Relaxed crystal structures

Li5RhO4 (C2/m), relaxed in r2SCAN:
{"group": "C2/m", "cell": {"a": 4.69, "b": 9.279, "c": 4.693, "beta": 103.83}, "sites": [["Li", "2a", 0, 0, 0], ["Li", "4g", 0, 0.284, 0], ["Li", "4h", 0, 0.2061, 0.5], ["Rh", "2d", 0, 0.5, 0.5], ["O", "8j", 0.2416, 0.3538, 0.7469]]}

LiOsO3 (Pnna), relaxed in r2SCAN:
{"group": "Pnna", "cell": {"a": 5.161, "b": 4.873, "c": 8.436}, "sites": [["Li", "4c", 0.25, 0, 0.6862], ["Os", "4c", 0.25, 0, 0.0963], ["O", "4d", 0.1077, 0.25, 0.25], ["O", "8e", 0.5747, 0.2011, 0.0773]]}

Li3OsO4 (I4/mmm), relaxed in r2SCAN:
{"group": "I4/mmm", "cell": {"a": 3.985, "c": 8.575}, "sites": [["Os", "2a", 0, 0, 0], ["Li", "2b", 0, 0, 0.5], ["Li", "4d", 0, 0.5, 0.25], ["O", "4c", 0, 0.5, 0], ["O", "4e", 0, 0, 0.2247]]}

LiOsO3 (Pnnm), relaxed in r2SCAN:
{"group": "Pnnm", "cell": {"a": 4.615, "b": 4.817, "c": 8.791}, "sites": [["Li", "2a", 0, 0, 0], ["Li", "2d", 0.5, 0, 0], ["Os", "4e", 0, 0, 0.3234], ["O", "4g", 0.1992, 0.1623, 0.5], ["O", "8h", 0.2418, 0.1778, 0.1728]]}

Li3OsO4 (P2/c), relaxed in r2SCAN:
{"group": "P2/c", "cell": {"a": 5.088, "b": 5.908, "c": 5.105, "beta": 109.9}, "sites": [["Os", "2e", 0, 0.1425, 0.25], ["Li", "2e", 0, 0.6166, 0.25], ["Li", "2f", 0.5, 0.4051, 0.25], ["Li", "2f", 0.5, 0.8608, 0.25], ["O", "4g", 0.2258, 0.11, 0.0038], ["O", "4g", 0.2424, 0.3624, 0.4814]]}

LiOsO3 (P6322), relaxed in r2SCAN:
{"group": "P6_322", "cell": {"a": 4.864, "c": 4.464}, "sites": [["Li", "2b", 0, 0, 0.25], ["Os", "2c", "1/3", "2/3", 0.25], ["O", "6g", 0.3413, 0, 0]]}

Sr2RhO4 (Cmce), relaxed in r2SCAN:
{"group": "Cmce", "cell": {"a": 12.916, "b": 5.448, "c": 5.449}, "sites": [["Rh", "4a", 0, 0, 0], ["Sr", "8d", 0.3517, 0, 0], ["O", "8d", 0.1594, 0, 0], ["O", "8f", 0, 0.2005, 0.2996]]}

LiOsO3 (Pmma), relaxed in r2SCAN:
{"group": "Pmma", "cell": {"a": 7.167, "b": 3.01, "c": 4.846}, "sites": [["Li", "2e", 0.25, 0, 0.4487], ["Os", "2b", 0, 0.5, 0], ["O", "2f", 0.25, 0.5, 0.1775], ["O", "4i", 0.0656, 0, 0.762]]}
